Relaxed surfaces of LiPb3SiSe4Br3 (P-3)

Miller indices refer to the conventional cell with roughly a = 11.7 Å, c = 6.3 Å. A slab's termination, or an adsorbate's site, needn't be the most stable one. Unless it was free, the lattice is the bulk crystal's, which may come from another functional.

A (10-10) slab (12 Br, 4 Li, 12 Pb, 16 Se and 4 Si atoms), relaxed in r2SCAN with the first 26 atoms held:
48
Lattice="6.3908 0 0 0 11.6625 0 0 0 33.6979" pbc="T T F"
Pb 0.685 6.276 11.885
Se 1.052 9.655 11.977
Si 1.885 0 12.654
Se 4.135 0 12.654
Pb 5.706 2.471 13.568
Br 4.786 6.642 13.882
Br 1.605 4.384 14.249
Pb 5.706 9.636 14.338
Se 1.052 0.417 14.732
Br 1.605 8.089 15.654
Li 0 5.831 16.021
Li 3.195 5.831 16.021
Br 4.786 3.573 16.388
Se 5.339 11.245 17.31
Pb 0.685 2.027 17.704
Br 4.786 7.278 17.793
Br 1.605 5.02 18.16
Pb 0.685 9.191 18.474
Se 2.256 0 19.388
Si 4.506 0 19.388
Se 5.339 2.008 20.065
Pb 5.706 5.387 20.157
Se 5.339 10.072 20.788
Se 1.052 7.422 21.354
Pb 0.685 0.445 21.985
Se 1.052 3.823 22.077
Se 5.308 5.377 7.049
Pb 0.915 7.696 7.683
Br 4.633 1.556 7.963
Pb 0.463 3.248 8.323
Br 1.667 10.511 8.292
Si 4.569 5.845 9.124
Se 2.317 5.78 9.313
Se 5.414 7.847 9.799
Pb 5.733 11.215 10.013
Se 5.388 4.27 10.584
Se 1.058 1.6 11.252
Se 4.129 5.725 22.783
Si 1.873 5.841 22.789
Br 4.647 1.018 23.722
Pb 5.626 8.191 23.707
Br 1.624 10.064 24.072
Pb 5.898 3.81 24.495
Se 1.11 6.29 24.885
Li 6.323 11.529 25.447
Li 3.155 11.536 25.455
Br 1.441 1.808 25.874
Br 4.787 9.861 26.35

A (10-10) slab (12 Br, 4 Li, 12 Pb, 16 Se and 4 Si atoms), relaxed in r2SCAN with the first 32 atoms held:
48
Lattice="6.3908 0 0 0 11.6625 0 0 0 36.4475" pbc="T T F"
Pb 5.706 9.636 11.491
Se 1.052 0.417 11.885
Br 1.605 8.089 12.807
Li 0 5.831 13.174
Li 3.195 5.831 13.174
Br 4.786 3.573 13.541
Se 5.339 11.245 14.463
Pb 0.685 2.027 14.857
Br 4.786 7.278 14.946
Br 1.605 5.02 15.313
Pb 0.685 9.191 15.627
Se 2.256 0 16.54
Si 4.506 0 16.54
Se 5.339 2.008 17.218
Pb 5.706 5.387 17.31
Se 5.339 10.072 17.941
Se 1.052 7.422 18.507
Pb 0.685 0.445 19.137
Se 1.052 3.823 19.23
Si 1.885 5.831 19.907
Se 4.135 5.831 19.907
Pb 5.706 8.303 20.821
Br 4.786 0.811 21.135
Br 1.605 10.216 21.502
Pb 5.706 3.804 21.591
Se 1.052 6.249 21.985
Br 1.605 2.258 22.907
Li 0 0 23.274
Li 3.195 0 23.274
Br 4.786 9.404 23.641
Se 5.339 5.414 24.563
Pb 0.685 7.858 24.957
Pb 5.505 11.328 7.599
Se 1.005 1.636 8.291
Se 0.964 9.713 9.033
Si 1.778 0.077 9.753
Se 4.04 0.149 9.948
Pb 5.894 2.779 10.879
Br 4.849 6.631 11.189
Br 1.729 4.343 11.471
Br 4.662 1.488 24.977
Br 1.542 10.862 25.258
Pb 0.497 3.052 25.569
Se 2.351 5.682 26.5
Si 4.613 5.754 26.694
Se 5.427 7.781 27.414
Se 5.386 4.196 28.156
Pb 0.885 6.166 28.848
